Relaxed structures: P-3m1 MgBr2(0001) on P-3m1 Ag2BaS2(0001)

4 cells of MgBr2(0001) on 3 of Ag2BaS2(0001), with [2-1-10] along [1-100]; the film is strained by −1.4% and −1.4% in the plane and +1.1% along its normal. The learned potential PET-MAD placed the film on the substrate, for up to three pairs of terminations. DFT then relaxed up to 6 Å on each side of the interface, with the rest of the substrate held and the rest of the film rigid, and the same atoms of each slab alone.

The interface (24 Ag, 12 Ba, 24 Br, 12 Mg and 24 S atoms), relaxed in r2SCAN+rVV10:
96
Lattice="0 7.5389 0 -6.5289 -3.7695 0 0 0 60.48" pbc="T T F"
Ag -6.527 1.256 7.7
Ag -2.175 1.256 7.7
Ag -4.351 5.025 7.7
S -6.527 -1.257 8.173
S -4.351 2.513 8.173
S -2.175 6.282 8.173
Ba -4.35 0 10.102
Ba -6.527 3.77 10.102
Ba -2.174 3.77 10.102
S -6.526 1.255 11.945
S -2.174 1.255 11.945
S -4.35 5.025 11.945
Ag -2.176 -1.256 12.829
Ag -4.353 2.513 12.829
Ag 0 2.513 12.829
Ag -4.353 -2.513 14.609
Ag -2.176 1.256 14.609
Ag 0 5.026 14.609
S -2.176 -1.256 15.477
S -4.353 2.513 15.477
S 0 2.513 15.477
Ba -4.353 0 17.32
Ba 0 0 17.32
Ba -2.176 3.769 17.32
S -4.353 -2.513 19.164
S -2.176 1.256 19.164
S 0 5.026 19.164
Ag -2.176 -1.256 20.032
Ag -4.353 2.513 20.032
Ag 0 2.513 20.032
Ag -4.353 -2.513 21.812
Ag -2.176 1.256 21.812
Ag 0 5.026 21.812
S -2.176 -1.256 22.68
S -4.353 2.513 22.68
S 0 2.513 22.68
Ba -4.353 0 24.523
Ba 0 0 24.523
Ba -2.176 3.769 24.523
S -4.353 -2.513 26.367
S -2.176 1.256 26.367
S 0 5.026 26.367
Ag -2.176 -1.256 27.235
Ag -4.353 2.513 27.235
Ag 0 2.513 27.235
Ag -4.353 -2.513 29.015
Ag -2.176 1.256 29.015
Ag 0 5.026 29.015
S -6.527 -1.259 29.882
S -2.177 -1.257 29.881
S -4.354 2.512 29.881
Ba -4.352 0.003 31.726
Ba -2.174 3.767 31.721
Ba -0.004 7.534 31.726
S -4.349 5.022 33.619
S -2.177 1.258 33.653
S -0.004 5.023 33.651
Ag -6.527 -1.26 34.169
Ag -4.349 2.522 34.175
Ag -2.183 6.272 34.175
Br -1.485 -0.426 37.116
Br -4.745 1.478 37.116
Br -1.49 3.361 37.103
Br -4.767 -2.292 37.155
Mg -2.575 1.477 38.628
Mg -2.58 5.242 38.649
Mg -5.851 -0.416 38.651
Mg -5.836 3.357 38.655
Br -3.664 -0.403 40.16
Br -0.414 1.468 40.165
Br -3.658 3.355 40.166
Br -0.399 5.24 40.163
Br -4.754 -2.299 43.44
Br -1.489 -0.415 43.44
Br -4.754 1.47 43.44
Br -1.489 3.355 43.44
Mg -5.842 -0.415 44.954
Mg -2.577 1.47 44.954
Mg -5.842 3.355 44.954
Mg -2.577 5.239 44.954
Br -3.666 -0.415 46.468
Br -0.401 1.47 46.468
Br -3.666 3.355 46.468
Br -0.401 5.24 46.468
Br -4.754 -2.304 49.779
Br -1.489 -0.419 49.779
Br -4.754 1.466 49.779
Br -1.489 3.35 49.779
Mg -5.844 -0.419 51.296
Mg -2.58 1.466 51.296
Mg -5.844 3.35 51.296
Mg -2.58 5.235 51.296
Br -3.666 -0.419 52.82
Br -0.401 1.466 52.82
Br -3.666 3.35 52.82
Br -0.401 5.235 52.82

The strained slab of P-3m1 MgBr2(0001) alone (24 Br and 12 Mg atoms), relaxed in r2SCAN+rVV10:
36
Lattice="0 7.5389 0 -6.5289 -3.7695 0 0 0 28.8" pbc="T T F"
Br -4.758 -2.3 6.544
Br -1.494 -0.413 6.544
Br -4.758 1.471 6.543
Br -1.495 3.356 6.544
Mg -5.847 -0.413 8.068
Mg -2.584 1.474 8.066
Mg -5.847 3.357 8.069
Mg -2.583 5.245 8.069
Br -3.669 -0.413 9.584
Br -0.407 1.47 9.583
Br -3.67 3.356 9.583
Br -0.405 5.24 9.583
Br -4.757 -2.297 12.878
Br -1.492 -0.412 12.878
Br -4.757 1.473 12.878
Br -1.492 3.357 12.878
Mg -5.845 -0.412 14.391
Mg -2.58 1.473 14.391
Mg -5.845 3.357 14.391
Mg -2.58 5.242 14.391
Br -3.669 -0.412 15.905
Br -0.404 1.473 15.905
Br -3.669 3.357 15.905
Br -0.404 5.242 15.905
Br -4.757 -2.301 19.216
Br -1.492 -0.417 19.216
Br -4.757 1.468 19.216
Br -1.492 3.353 19.216
Mg -5.848 -0.417 20.733
Mg -2.583 1.468 20.733
Mg -5.848 3.353 20.733
Mg -2.583 5.238 20.733
Br -3.669 -0.417 22.257
Br -0.404 1.468 22.257
Br -3.669 3.353 22.257
Br -0.404 5.238 22.257
